Relaxed point defects in BiSb3Se6 (P21/m)

Each is one defect in a periodic cell, named by the atoms that it adds and removes. Nearby atoms may have rearranged, and its site needn't be the most stable one. Unless it was free, the lattice is the bulk crystal's, which may come from another functional.

One Se vacancy (Bi6Sb18Se35, charge +2), loosely relaxed in r2SCAN+rVV10:
59
Lattice="11.9117 0 0.0757 0 12.1012 0 -3.3944 0 11.8039" pbc="T T T"
Se 10.363 7.03 0.225
Se 10.476 2.93 0.259
Se 10.49 11.11 0.271
Sb 7.493 7.053 0.65
Sb 7.489 3.004 0.73
Sb 7.537 11.126 0.749
Se 4.699 7.094 1.142
Se 4.785 3.069 1.19
Se 4.802 11.104 1.184
Sb 10.712 4.956 1.978
Sb 10.71 9.065 1.998
Sb 10.657 0.971 2.167
Se 8.093 4.724 2.62
Se 8.081 9.336 2.612
Se 8.103 0.973 2.834
Se 1.969 0.984 3.494
Se 1.98 5.033 3.453
Se 1.97 9.03 3.467
Sb 3.682 2.997 4.212
Sb 3.727 7.029 4.222
Sb 3.67 11.055 4.21
Se -1.156 7.008 4.438
Se -1.053 2.978 4.48
Se -1.053 11.039 4.486
Se 5.86 5.036 5.201
Se 5.859 9.051 5.206
Se 5.745 0.989 5.322
Bi 0.4 5.016 5.798
Bi 0.378 8.982 5.813
Bi 0.382 0.949 5.888
Bi 8.126 3.055 6.101
Bi 8.118 11.127 6.089
Bi 8.013 7.093 6.216
Se 2.642 3.019 6.632
Se 2.66 7.03 6.629
Se 2.636 11.046 6.635
Se 9.511 1.034 7.473
Se 9.518 5.038 7.515
Se 9.518 9.135 7.514
Sb 4.766 5.018 7.605
Sb 4.766 9.084 7.613
Sb 4.756 0.999 7.716
Se 6.466 3.006 8.429
Se 6.466 11.079 8.43
Se 6.43 7.043 8.49
Se 0.298 3.06 9.014
Se 0.308 7.095 9.018
Se 0.297 11.156 9.013
Sb -2.165 3.122 9.883
Sb -2.153 7.127 9.938
Sb -2.158 11.115 9.904
Se 3.867 5.061 10.624
Se 3.904 9.036 10.633
Sb 1.109 1.035 10.944
Sb 1.029 5.096 11.03
Sb 1.057 9.078 11.043
Se -1.421 1.058 11.663
Se -1.741 5.09 11.702
Se -1.714 9.13 11.713

One Se vacancy (Bi6Sb18Se35, charge -2), relaxed in r2SCAN+rVV10:
59
Lattice="11.9117 0 0.0757 0 12.1012 0 -3.3944 0 11.8039" pbc="T T T"
Se 10.29 2.987 0.113
Se 10.328 7.041 0.124
Se 10.294 11.093 0.107
Sb 7.469 3.022 0.743
Sb 7.518 7.062 0.782
Sb 7.462 11.101 0.754
Se 4.719 7.062 1.312
Se 4.73 3.026 1.356
Se 4.755 11.115 1.378
Sb 10.641 0.978 1.944
Sb 10.696 5.01 1.881
Sb 10.698 9.071 1.879
Se 8.165 0.994 2.799
Se 8.226 5.04 2.773
Se 8.234 9.064 2.789
Se 2.006 0.987 3.518
Se 2.115 4.979 3.478
Se 2.134 9.099 3.483
Se -1.002 7.029 4.333
Sb 3.789 7.038 4.253
Sb 3.746 2.847 4.388
Se -1.061 2.971 4.425
Se -1.032 11.066 4.42
Sb 3.784 11.242 4.42
Se 5.91 4.992 5.214
Se 5.858 9.092 5.181
Bi 0.438 8.997 5.75
Bi 0.301 0.971 5.832
Bi 0.409 5.029 5.751
Bi 7.977 2.659 6.014
Bi 7.991 11.59 5.971
Bi 8.237 7.085 6.088
Se 2.559 3.054 6.722
Se 2.665 7.044 6.664
Se 2.576 11.031 6.749
Sb 4.499 0.996 7.33
Se 9.665 5.161 7.529
Se 9.644 9.027 7.52
Se 9.672 1.028 7.556
Sb 4.879 5.012 7.615
Sb 4.868 9.094 7.605
Se 6.394 2.853 8.307
Se 6.399 11.246 8.258
Se 6.556 7.05 8.394
Se 0.328 3.034 9.176
Se 0.525 7.1 9.16
Se 0.324 11.115 9.175
Sb -2.072 7.119 9.516
Sb -2.18 3.087 9.983
Sb -2.188 11.106 9.986
Se 3.767 1.012 10.597
Se 3.787 5.033 10.64
Se 3.789 9.097 10.626
Sb 1.009 1.018 11.206
Sb 0.961 5.049 11.194
Sb 0.971 9.09 11.185
Se -1.829 5.068 11.681
Se -1.821 9.106 11.683
Se -1.84 1.039 11.762

One Se vacancy (Bi6Sb18Se35, charge +1, atomic moments summing to 0.5 μB), relaxed in r2SCAN+rVV10:
59
Lattice="11.9117 0 0.0757 0 12.1012 0 -3.3944 0 11.8039" pbc="T T T"
Se 10.434 2.931 0.239
Se 10.354 7.039 0.204
Se 10.425 11.128 0.246
Sb 7.484 2.939 0.702
Sb 7.505 7.066 0.681
Sb 7.51 11.2 0.701
Se 4.772 3.043 1.185
Se 4.707 7.08 1.155
Se 4.771 11.121 1.177
Sb 10.675 4.982 1.97
Sb 10.664 9.063 1.993
Sb 10.642 0.976 2.114
Se 8.111 4.814 2.632
Se 8.1 9.26 2.632
Se 8.105 0.986 2.834
Se 1.977 0.988 3.499
Se 1.981 5.027 3.482
Se 1.977 9.039 3.486
Sb 3.685 2.997 4.226
Sb 3.715 7.027 4.229
Sb 3.681 11.055 4.226
Se -1.107 7.007 4.444
Se -1.041 2.978 4.48
Se -1.043 11.042 4.488
Se 5.864 5.036 5.203
Se 5.856 9.058 5.206
Se 5.75 0.988 5.351
Bi 0.372 5.004 5.84
Bi 0.358 8.99 5.84
Bi 0.364 0.948 5.882
Bi 8.11 3.054 6.093
Bi 8.035 7.089 6.147
Bi 8.095 11.118 6.09
Se 2.67 7.032 6.645
Se 2.675 3.007 6.651
Se 2.668 11.064 6.652
Se 9.513 1.03 7.466
Se 9.516 5.048 7.486
Se 9.515 9.118 7.492
Sb 4.772 5.029 7.617
Sb 4.768 9.077 7.621
Sb 4.741 1.004 7.743
Se 6.479 3.019 8.427
Se 6.476 11.07 8.431
Se 6.457 7.048 8.454
Se 0.322 3.051 9.018
Se 0.326 7.091 9.012
Se 0.328 11.144 9.024
Sb -2.137 3.085 9.895
Sb -2.141 7.114 9.919
Sb -2.137 11.13 9.904
Se 3.863 5.032 10.622
Se 3.885 9.083 10.628
Sb 1.163 1.023 10.998
Sb 1.048 5.075 11.032
Sb 1.061 9.082 11.045
Se -1.489 1.049 11.657
Se -1.746 5.081 11.695
Se -1.736 9.123 11.699

One Se vacancy (Bi6Sb18Se35, charge -1, atomic moments summing to 0.6 μB), relaxed in r2SCAN+rVV10:
59
Lattice="11.9117 0 0.0757 0 12.1012 0 -3.3944 0 11.8039" pbc="T T T"
Se 10.29 2.999 0.133
Se 10.303 7.042 0.13
Se 10.285 11.096 0.124
Sb 7.453 3.02 0.741
Sb 7.496 7.062 0.775
Sb 7.452 11.107 0.75
Se 4.705 3.034 1.31
Se 4.69 7.063 1.276
Se 4.717 11.093 1.319
Sb 10.629 0.991 1.95
Sb 10.675 5.022 1.902
Sb 10.681 9.07 1.888
Se 8.153 1.005 2.801
Se 8.21 5.03 2.78
Se 8.224 9.079 2.785
Se 1.961 0.995 3.516
Se 2.115 4.94 3.511
Se 2.113 9.138 3.518
Sb 3.716 2.918 4.333
Sb 3.836 7.046 4.274
Sb 3.726 11.144 4.332
Se -0.938 7.031 4.373
Se -1.067 2.978 4.474
Se -1.044 11.068 4.478
Se 5.877 4.997 5.198
Se 5.835 9.101 5.173
Bi 0.377 5.001 5.829
Bi 0.351 0.97 5.858
Bi 0.383 9.032 5.853
Bi 8.021 2.707 6.043
Bi 8.038 11.495 6.027
Bi 8.232 7.074 6.063
Se 2.632 3.028 6.735
Se 2.722 7.047 6.675
Se 2.633 11.061 6.743
Sb 4.761 1.011 7.286
Se 9.617 5.126 7.487
Se 9.607 9.042 7.492
Se 9.649 1.034 7.574
Sb 4.829 5.032 7.611
Sb 4.816 9.092 7.602
Se 6.443 2.894 8.344
Se 6.448 11.2 8.313
Se 6.543 7.056 8.36
Se 0.316 3.033 9.142
Se 0.487 7.088 9.099
Se 0.312 11.119 9.138
Sb -2.085 7.105 9.581
Sb -2.18 3.077 9.987
Sb -2.187 11.108 9.981
Se 3.77 1.014 10.578
Se 3.798 5.05 10.637
Se 3.801 9.09 10.633
Sb 1.018 1.019 11.147
Sb 0.976 5.053 11.16
Sb 0.983 9.078 11.152
Se -1.82 5.095 11.67
Se -1.819 9.072 11.664
Se -1.831 1.034 11.758

One Bi vacancy (Bi5Sb18Se36, charge -3), relaxed in r2SCAN+rVV10:
59
Lattice="11.9117 0 0.0757 0 12.1012 0 -3.3944 0 11.8039" pbc="T T T"
Se 10.34 7.028 0.22
Se 10.346 2.971 0.302
Se 10.337 11.076 0.301
Sb 7.613 7.05 0.702
Sb 7.516 3.01 0.751
Sb 7.517 11.085 0.766
Se 4.677 3.029 1.182
Se 4.732 7.051 1.238
Se 4.669 11.107 1.192
Sb 10.707 0.96 2.148
Sb 10.651 4.96 2.157
Sb 10.656 9.078 2.165
Se 8.092 5.106 2.744
Se 8.094 8.956 2.749
Se 8.211 0.977 2.92
Se 2.027 5.022 3.457
Se 2.003 9.127 3.47
Se 2.044 1.031 3.554
Sb 3.718 2.946 4.213
Sb 3.721 7.062 4.247
Sb 3.691 11.184 4.225
Se -1.13 3.111 4.31
Se -1.149 10.951 4.316
Se -1.002 7.029 4.501
Se 5.831 1.03 5.201
Se 5.883 5.104 5.212
Se 5.881 9.069 5.212
Bi 0.377 4.896 5.777
Bi 0.345 9.143 5.784
Bi 8.187 11.164 6.032
Bi 8.203 3.042 6.051
Bi 7.949 7.11 6.143
Se 2.781 3.062 6.681
Se 2.658 7.06 6.653
Se 2.772 11.094 6.692
Se 9.668 1.035 7.343
Se 9.554 9.153 7.446
Se 9.566 5.042 7.454
Sb 4.775 1.033 7.627
Sb 4.737 5.005 7.606
Sb 4.729 9.169 7.603
Se 6.503 3.039 8.388
Se 6.496 11.118 8.385
Se 6.516 7.087 8.466
Se 0.333 3.066 9.027
Se 0.291 7.091 9.033
Se 0.335 11.083 9.05
Sb -2.149 3.061 9.809
Sb -2.147 11.127 9.828
Sb -2.192 7.095 9.908
Se 3.865 0.996 10.649
Se 3.813 4.9 10.586
Se 3.812 9.196 10.592
Sb 1.012 1.011 11.066
Sb 1.007 5.049 11.083
Sb 1.003 9.08 11.092
Se -1.775 1.042 11.643
Se -1.818 5.055 11.662
Se -1.818 9.118 11.672

One Sb vacancy (Bi6Sb17Se36, charge -3), relaxed in r2SCAN+rVV10:
59
Lattice="11.9117 0 0.0757 0 12.1012 0 -3.3944 0 11.8039" pbc="T T T"
Se 10.308 3.001 0.209
Se 10.313 7.024 0.247
Se 10.306 11.041 0.223
Sb 7.514 2.96 0.779
Sb 7.526 7.043 0.814
Sb 7.506 11.144 0.782
Se 4.65 3.021 1.203
Se 4.658 7.066 1.195
Se 4.646 11.105 1.208
Sb 10.739 0.964 2
Sb 10.67 4.999 2.078
Sb 10.665 9.022 2.092
Se 8.27 0.986 2.84
Se 8.176 5.025 2.853
Se 8.174 9.026 2.869
Se 2.052 5.041 3.425
Se 2.064 9.098 3.408
Se 2.099 1.002 3.48
Sb 3.669 7.046 4.195
Sb 3.849 11.157 4.348
Sb 3.839 2.943 4.358
Se -1.015 2.984 4.413
Se -0.999 7.024 4.387
Se -1.028 11.08 4.412
Se 5.8 1.024 5.1
Se 5.833 5.057 5.25
Se 5.856 9.087 5.262
Bi 0.454 0.969 5.774
Bi 0.533 4.94 5.796
Bi 0.549 9.11 5.772
Bi 8.238 7.108 6
Bi 7.858 3.029 6.184
Bi 7.826 11.177 6.198
Se 2.603 7.049 6.592
Se 2.62 2.984 6.678
Se 2.621 11.104 6.677
Se 9.583 5.074 7.393
Se 9.585 9.109 7.388
Se 9.486 1.048 7.475
Sb 4.87 5.012 7.738
Sb 4.858 9.124 7.743
Se 6.541 7.063 8.392
Se 6.42 3.058 8.471
Se 6.401 11.075 8.498
Se 0.317 3.05 9.024
Se 0.374 7.084 9.013
Se 0.315 11.117 9.016
Sb -2.138 7.099 9.721
Sb -2.194 3.058 9.8
Sb -2.187 11.139 9.805
Se 3.852 0.993 10.641
Se 3.846 5.014 10.675
Se 3.842 9.087 10.675
Sb 1.036 1.018 11.089
Sb 0.987 5.033 11.078
Sb 0.992 9.097 11.079
Se -1.822 1.043 11.616
Se -1.818 5.089 11.598
Se -1.821 9.092 11.596

One interstitial Se atom (Bi6Sb18Se37, charge -2), relaxed in r2SCAN+rVV10:
61
Lattice="11.9117 0 0.0757 0 12.1012 0 -3.3944 0 11.8039" pbc="T T T"
Se 10.229 11.074 0.341
Se 10.308 2.99 0.395
Se 10.229 7.001 0.353
Sb 7.48 3.016 0.737
Se 4.568 3.007 0.752
Se 4.49 11.639 0.85
Se 4.493 6.478 0.936
Sb 7.379 7.145 1.118
Sb 7.326 10.99 1.085
Sb 10.912 9.033 1.986
Sb 10.598 0.925 2.198
Sb 10.605 5.014 2.209
Se 5.471 9.097 2.266
Se 8.146 0.991 3.066
Se 8.148 5.007 3.071
Se 8.555 9.051 3.051
Se 1.921 5.035 3.516
Se 1.898 0.989 3.554
Se 1.956 9.077 3.584
Sb 3.588 2.982 4.152
Sb 3.674 7.057 4.216
Sb 3.67 11.058 4.214
Se -1.033 2.988 4.533
Se -1.005 7.036 4.536
Se -1.013 11.054 4.557
Se 5.758 1.022 5.239
Se 5.749 5.061 5.24
Se 5.652 9.074 5.348
Bi 8.026 3.098 5.819
Bi 8.052 7.113 5.874
Bi 8.048 11.138 5.853
Bi 0.296 5.003 6.009
Bi 0.248 0.921 6.109
Bi 0.296 9.015 6.092
Se 2.732 3.031 6.614
Se 2.697 7.054 6.654
Se 2.722 11.097 6.667
Se 9.361 1.01 7.308
Se 9.399 5.12 7.305
Se 9.411 9.107 7.345
Sb 4.757 1.031 7.681
Sb 4.764 5.072 7.69
Sb 4.742 9.101 7.792
Se 6.479 3.045 8.331
Se 6.509 7.062 8.375
Se 6.498 11.106 8.362
Se 0.031 3.058 8.465
Se 0.243 11.035 8.732
Se 0.283 7.214 8.83
Sb -2.31 3.07 9.589
Sb -2.135 7.136 9.712
Sb -2.156 11.125 9.697
Sb 1.142 1.115 10.638
Sb 1.117 4.952 10.684
Se 4.057 0.979 10.795
Se 4.021 5.084 10.811
Se 3.882 9.057 10.909
Se -1.656 1.118 11.356
Se -1.692 5.001 11.366
Sb 1.082 9.036 11.59
Se -1.852 9.128 11.566

One interstitial Bi atom (Bi7Sb18Se36, charge +5), relaxed in r2SCAN+rVV10:
61
Lattice="11.9117 0 0.0757 0 12.1012 0 -3.3944 0 11.8039" pbc="T T T"
Se 10.302 11.045 0.144
Se 10.274 2.975 0.201
Se 10.293 6.996 0.167
Sb 7.547 2.995 0.794
Sb 7.567 7.004 0.83
Sb 7.566 11.125 0.811
Se 4.587 3.042 1.148
Bi 3.614 9.087 1.288
Se 4.953 6.637 1.748
Se 4.956 11.557 1.711
Sb 10.772 0.921 1.916
Sb 10.747 5 1.952
Sb 10.755 9.013 1.977
Se 8.248 0.767 2.74
Se 8.219 5.218 2.742
Se 8.2 9.045 2.733
Se 2.067 0.959 3.498
Se 2.058 5.103 3.509
Se 2.043 9.063 3.652
Sb 3.743 3.026 4.282
Se -1.074 2.986 4.415
Sb 3.745 6.991 4.444
Se -1.043 11.021 4.443
Se -1.068 7.055 4.462
Sb 3.76 11.173 4.451
Se 5.98 9.071 5.083
Se 5.819 1.042 5.242
Se 5.836 5.026 5.253
Bi 0.408 0.974 5.746
Bi 0.377 4.978 5.749
Bi 8.015 7.057 6.003
Bi 8.052 11.164 5.999
Bi 0.011 9.033 6.072
Bi 8.063 3.061 6.238
Se 2.661 3.03 6.665
Se 2.718 7.09 6.874
Se 2.697 11.11 6.864
Se 9.387 9.112 7.435
Se 9.614 1.02 7.507
Se 9.594 5.087 7.496
Sb 4.786 9.088 7.528
Sb 4.76 1.026 7.7
Sb 4.753 5.056 7.703
Se 6.467 7.112 8.392
Se 6.477 11.073 8.374
Se 6.524 3.035 8.508
Se 0.215 7.089 8.838
Se 0.205 11.083 8.855
Se 0.485 3.099 9.203
Sb -2.111 3.086 9.836
Sb -2.349 6.988 9.803
Sb -2.368 11.269 9.786
Se 3.717 9.048 10.166
Sb 1.178 9.081 10.183
Se 3.834 1.07 10.704
Se 3.867 4.935 10.716
Sb 1.034 1.077 11.172
Sb 1.075 5.003 11.179
Se -2.13 9.108 11.517
Se -1.829 1.031 11.638
Se -1.806 5.107 11.643

One interstitial Bi atom (Bi7Sb18Se36, charge +3), relaxed in r2SCAN+rVV10:
61
Lattice="11.9117 0 0.0757 0 12.1012 0 -3.3944 0 11.8039" pbc="T T T"
Se 10.383 2.972 0.545
Se 10.486 6.971 0.506
Se 10.489 11.095 0.521
Sb 7.538 3.017 0.9
Sb 7.62 6.986 0.946
Sb 7.588 11.134 0.91
Se 4.619 3.055 1.051
Se 4.733 7.102 1.06
Se 4.718 11.124 1.05
Sb 10.757 9.015 2.327
Sb 10.634 1.039 2.435
Sb 10.647 4.815 2.471
Se 8.097 5.066 3.043
Se 8.091 0.911 3.051
Se 8.255 9.02 3.082
Se 1.877 1.056 3.539
Se 1.857 4.972 3.572
Se 1.91 9.071 3.557
Sb 3.594 7.028 4.13
Sb 3.615 11.065 4.135
Sb 3.638 3.022 4.189
Se -1.22 2.995 4.602
Se -0.945 7.017 4.602
Se -0.967 11.046 4.591
Se 5.68 9.068 5.025
Se 5.745 1.013 5.347
Se 5.69 5.051 5.339
Bi 8.281 7.155 5.712
Bi 8.205 11.189 5.778
Bi 0.393 0.942 6.044
Bi 7.769 3.095 6.135
Bi 0.31 4.937 6.109
Bi 0.328 9.024 6.197
Se 2.653 7.015 6.603
Se 2.659 11.118 6.598
Se 2.7 2.999 6.66
Se 9.432 1.041 7.382
Se 9.42 5.133 7.429
Sb 4.629 9.064 7.385
Se 9.422 9.126 7.359
Sb 4.664 1.013 7.737
Sb 4.595 5.007 7.718
Se 6.388 7.075 8.209
Se 6.442 11.043 8.241
Se 6.365 3.024 8.535
Se 0.305 3.085 8.847
Se 0.292 7.118 8.824
Se 0.298 11.147 8.806
Sb -2.137 7.046 9.713
Sb -2.137 11.277 9.694
Sb -2.12 3.123 9.786
Bi 6.767 8.986 10.273
Se 4.089 9.054 10.693
Se 4.073 1.019 10.867
Se 4.07 4.999 10.87
Sb 1.091 1.045 10.99
Sb 1.11 5.056 11.009
Sb 0.955 9.098 10.98
Se -1.626 9.157 11.535
Se -1.658 1.074 11.557
Se -1.663 5.12 11.57

One interstitial Bi atom (Bi7Sb18Se36, charge +4, atomic moments summing to 0.7 μB), relaxed in r2SCAN+rVV10:
61
Lattice="11.9117 0 0.0757 0 12.1012 0 -3.3944 0 11.8039" pbc="T T T"
Se 10.317 11.06 0.147
Se 10.275 2.976 0.204
Se 10.333 6.987 0.161
Sb 7.544 2.999 0.794
Sb 7.578 6.99 0.847
Sb 7.564 11.123 0.834
Se 4.584 3.041 1.117
Bi 3.653 9.066 1.297
Se 4.955 6.576 1.708
Se 4.935 11.573 1.684
Sb 10.766 0.93 1.93
Sb 10.762 4.999 1.954
Sb 10.766 9.019 1.958
Se 8.247 0.795 2.76
Se 8.246 5.191 2.764
Se 8.241 9.039 2.759
Se 2.055 0.976 3.491
Se 2.048 5.089 3.499
Se 2.047 9.074 3.65
Sb 3.733 3.025 4.263
Se -1.073 2.986 4.422
Sb 3.744 6.988 4.446
Se -1.041 11.029 4.448
Se -1.057 7.051 4.465
Sb 3.757 11.17 4.45
Se 5.951 9.092 5.096
Se 5.827 1.05 5.251
Se 5.841 5.024 5.259
Bi 0.407 0.973 5.755
Bi 0.385 4.983 5.759
Bi 7.999 7.074 6.004
Bi 8.029 11.158 6.003
Bi 0.02 9.035 6.065
Bi 8.053 3.069 6.229
Se 2.669 3.03 6.649
Se 2.7 7.067 6.865
Se 2.693 11.117 6.857
Se 9.387 9.112 7.437
Se 9.594 1.02 7.501
Se 9.581 5.101 7.494
Sb 4.772 9.09 7.558
Sb 4.763 1.028 7.704
Sb 4.753 5.057 7.704
Se 6.471 7.089 8.397
Se 6.48 11.091 8.388
Se 6.524 3.035 8.51
Se 0.185 7.095 8.832
Se 0.184 11.11 8.839
Se 0.47 3.066 9.153
Sb -2.105 3.083 9.816
Sb -2.355 6.984 9.827
Sb -2.369 11.273 9.791
Sb 1.143 9.095 10.184
Se 3.679 9.058 10.24
Se 3.844 1.071 10.707
Se 3.878 4.932 10.713
Sb 1.043 1.072 11.145
Sb 1.082 5 11.138
Se -2.09 9.118 11.53
Se -1.824 1.04 11.629
Se -1.794 5.085 11.644

One interstitial Sb atom (Bi6Sb19Se36, charge +5), relaxed in r2SCAN+rVV10:
61
Lattice="11.9117 0 0.0757 0 12.1012 0 -3.3944 0 11.8039" pbc="T T T"
Se 10.284 11.006 0.142
Se 10.253 2.946 0.183
Se 10.293 6.986 0.164
Sb 7.526 2.97 0.796
Sb 7.588 6.987 0.809
Sb 7.587 11.095 0.825
Se 4.585 3.008 1.18
Sb 3.548 9.109 1.257
Se 4.884 6.801 1.653
Se 4.93 11.414 1.698
Sb 10.758 0.904 1.905
Sb 10.73 4.955 1.946
Sb 10.743 8.984 1.992
Se 8.206 5.167 2.745
Se 8.199 9.038 2.733
Se 8.249 0.779 2.764
Se 2.083 0.983 3.476
Se 2.068 5.108 3.491
Se 2.067 9.097 3.587
Sb 3.743 3.046 4.281
Se -1.062 2.995 4.411
Sb 3.752 7.017 4.425
Se -1.055 7.063 4.448
Se -1.022 11.019 4.441
Sb 3.765 11.183 4.446
Se 5.981 9.094 5.12
Se 5.829 1.046 5.238
Se 5.844 5.05 5.246
Bi 0.44 0.974 5.734
Bi 0.394 4.981 5.736
Bi 8.022 7.067 6.009
Bi 8.055 11.172 6.001
Bi 0.034 9.035 6.058
Bi 8.068 3.08 6.226
Se 2.664 3.046 6.67
Se 2.681 11.125 6.846
Se 2.725 7.118 6.856
Se 9.41 9.114 7.437
Se 9.636 1.034 7.504
Se 9.607 5.101 7.498
Sb 4.811 9.104 7.557
Sb 4.772 1.032 7.699
Sb 4.75 5.083 7.692
Se 6.484 7.113 8.398
Se 6.512 11.113 8.391
Se 6.518 3.048 8.492
Se 0.25 7.086 8.919
Se 0.246 11.064 8.893
Se 0.473 3.068 9.212
Sb -2.348 11.272 9.747
Sb -2.144 3.078 9.83
Sb -2.333 6.984 9.824
Sb 1.191 9.082 10.281
Se 3.726 9.065 10.266
Se 3.803 1.045 10.688
Se 3.827 4.912 10.706
Sb 1.024 1.068 11.156
Sb 1.044 4.97 11.181
Se -2.142 9.128 11.537
Se -1.859 1.028 11.621
Se -1.843 5.087 11.657

One interstitial Sb atom (Bi6Sb19Se36, charge +3), loosely relaxed in r2SCAN+rVV10:
61
Lattice="11.9117 0 0.0757 0 12.1012 0 -3.3944 0 11.8039" pbc="T T T"
Se 10.116 2.949 0.303
Se 10.108 7.01 0.313
Se 10.026 11.029 0.348
Sb 7.357 3.035 0.922
Sb 7.36 7.036 0.926
Sb 7.469 11.081 0.964
Se 4.415 3.102 1.102
Se 4.411 7.051 1.104
Se 4.315 11.128 1.275
Sb 1.738 11.214 1.664
Sb 10.614 1.006 2.145
Sb 10.619 4.961 2.06
Sb 10.617 8.923 2.16
Se 8.191 0.96 3.082
Se 8.218 4.995 3.081
Se 8.193 9.023 3.1
Se 2.127 5.039 3.382
Se 2.096 0.976 3.625
Se 2.049 9.109 3.585
Sb 3.917 3.089 4.225
Sb 3.845 7.034 4.195
Se -0.898 2.931 4.425
Se -0.911 7.027 4.459
Se -0.956 11.036 4.5
Sb 3.885 11.085 4.505
Se 5.758 5.045 5.223
Se 5.802 1.024 5.297
Se 5.812 9.044 5.302
Bi 8.325 3.107 5.735
Bi 0.736 4.976 5.778
Bi 8.26 7.123 5.793
Bi 8.19 11.148 5.773
Bi 0.401 9.007 6.012
Bi 0.314 0.89 6.054
Se 2.742 2.982 6.578
Se 2.712 7.053 6.58
Se 2.74 11.065 6.84
Se 9.503 1.053 7.285
Se 9.712 5.063 7.309
Se 9.512 9.11 7.298
Sb 4.889 5.039 7.72
Sb 4.912 1.047 7.772
Sb 4.897 9.07 7.764
Se 6.631 3.074 8.312
Se 6.627 6.994 8.326
Se 6.58 11.092 8.359
Se 0.381 3.004 8.94
Se 0.387 7.183 8.918
Se 0.279 11.162 8.939
Sb -2.164 3.237 9.505
Sb -2.156 7.067 9.533
Sb -2.238 11.163 9.621
Se 3.693 0.977 10.876
Se 3.824 5.024 10.862
Se 3.708 9.057 10.874
Sb 0.852 1.11 11.008
Sb 0.868 9.035 11.023
Sb 0.934 5.072 11.055
Se -1.932 5.108 11.397
Se -2.046 9.103 11.438
Se -2.049 1.074 11.473

One interstitial Sb atom (Bi6Sb19Se36, charge +4, atomic moments summing to 0.7 μB), relaxed in r2SCAN+rVV10:
61
Lattice="11.9117 0 0.0757 0 12.1012 0 -3.3944 0 11.8039" pbc="T T T"
Se 10.304 11.039 0.147
Se 10.259 2.958 0.191
Se 10.323 6.979 0.164
Sb 7.526 2.983 0.795
Sb 7.587 6.981 0.833
Sb 7.575 11.101 0.84
Se 4.584 3.028 1.153
Sb 3.607 9.078 1.268
Se 4.901 6.699 1.656
Se 4.905 11.462 1.67
Sb 10.751 0.92 1.925
Sb 10.738 4.967 1.955
Sb 10.758 9.001 1.965
Se 8.243 0.804 2.777
Se 8.226 5.157 2.771
Se 8.236 9.033 2.758
Se 2.067 0.993 3.476
Se 2.056 5.095 3.489
Se 2.077 9.089 3.593
Sb 3.731 3.037 4.266
Se -1.063 2.991 4.419
Sb 3.755 7.003 4.431
Se -1.019 11.027 4.444
Sb 3.773 11.181 4.44
Se -1.043 7.06 4.452
Se 5.947 9.103 5.121
Se 5.833 1.052 5.246
Se 5.847 5.042 5.254
Bi 0.435 0.974 5.748
Bi 0.396 4.988 5.749
Bi 8.012 7.078 6.01
Bi 0.053 9.038 6.05
Bi 8.039 11.166 6.005
Bi 8.065 3.079 6.213
Se 2.671 3.043 6.658
Se 2.701 7.086 6.846
Se 2.682 11.119 6.837
Se 9.411 9.117 7.436
Se 9.608 1.028 7.494
Se 9.588 5.106 7.487
Sb 4.786 9.099 7.572
Sb 4.771 1.031 7.701
Sb 4.755 5.079 7.694
Se 6.485 7.096 8.401
Se 6.501 11.11 8.394
Se 6.518 3.045 8.492
Se 0.214 7.08 8.89
Se 0.213 11.111 8.878
Se 0.459 3.05 9.17
Sb -2.133 3.076 9.818
Sb -2.339 6.984 9.833
Sb -2.354 11.269 9.768
Sb 1.155 9.092 10.26
Se 3.695 9.055 10.316
Se 3.812 1.055 10.696
Se 3.848 4.921 10.708
Sb 1.027 1.072 11.144
Sb 1.058 4.978 11.145
Se -2.087 9.123 11.539
Se -1.854 1.04 11.622
Se -1.822 5.073 11.65

Se in place of one Bi atom (Bi5Sb18Se37, charge +1), loosely relaxed in r2SCAN+rVV10:
60
Lattice="11.9117 0 0.0757 0 12.1012 0 -3.3944 0 11.8039" pbc="T T T"
Se 10.269 3.034 0.16
Se 10.248 7.036 0.181
Se 10.265 11.051 0.152
Sb 7.477 3.041 0.864
Sb 7.44 7.068 0.864
Sb 7.472 11.096 0.857
Se 4.652 3.049 1.241
Se 4.634 7.046 1.26
Se 4.651 11.117 1.254
Sb 10.629 0.986 1.903
Sb 10.713 9.047 1.944
Sb 10.707 5.032 1.957
Se 8.158 1 2.816
Se 8.305 4.964 2.969
Se 8.321 9.129 2.972
Se 1.925 0.984 3.38
Se 2.022 5.005 3.491
Se 2.021 9.092 3.485
Sb 3.711 7.043 4.206
Sb 3.793 3.078 4.294
Sb 3.783 11.015 4.291
Se -0.99 2.858 4.407
Se -0.992 11.188 4.404
Se -0.911 7.022 4.466
Se 0.397 0.946 5.223
Se 5.731 5.003 5.171
Se 5.739 9.107 5.182
Se 5.841 1.012 5.256
Bi 0.495 4.95 5.88
Bi 8.326 7.111 5.932
Bi 0.524 9.058 5.885
Bi 8.101 3.024 6.114
Bi 8.086 11.182 6.113
Se 2.662 2.964 6.661
Se 2.587 7.031 6.661
Se 2.643 11.137 6.653
Se 9.566 1.037 7.43
Se 9.563 5.079 7.394
Se 9.563 9.12 7.382
Sb 4.765 5.055 7.636
Sb 4.773 9.075 7.639
Sb 4.742 1.022 7.652
Se 6.505 7.058 8.273
Se 6.468 3.051 8.415
Se 6.476 11.063 8.412
Se 0.328 3.044 9.072
Se 0.302 7.109 9.057
Se 0.348 11.106 9.107
Sb -2.144 3.056 9.911
Sb -2.178 7.098 9.883
Sb -2.137 11.13 9.922
Se 3.836 1.013 10.735
Se 3.844 5.125 10.747
Se 3.822 9.014 10.743
Sb 1.026 1.023 11.11
Sb 1.002 5.046 11.104
Sb 0.988 9.098 11.113
Se -1.813 1.042 11.712
Se -1.813 5.093 11.687
Se -1.83 9.091 11.703
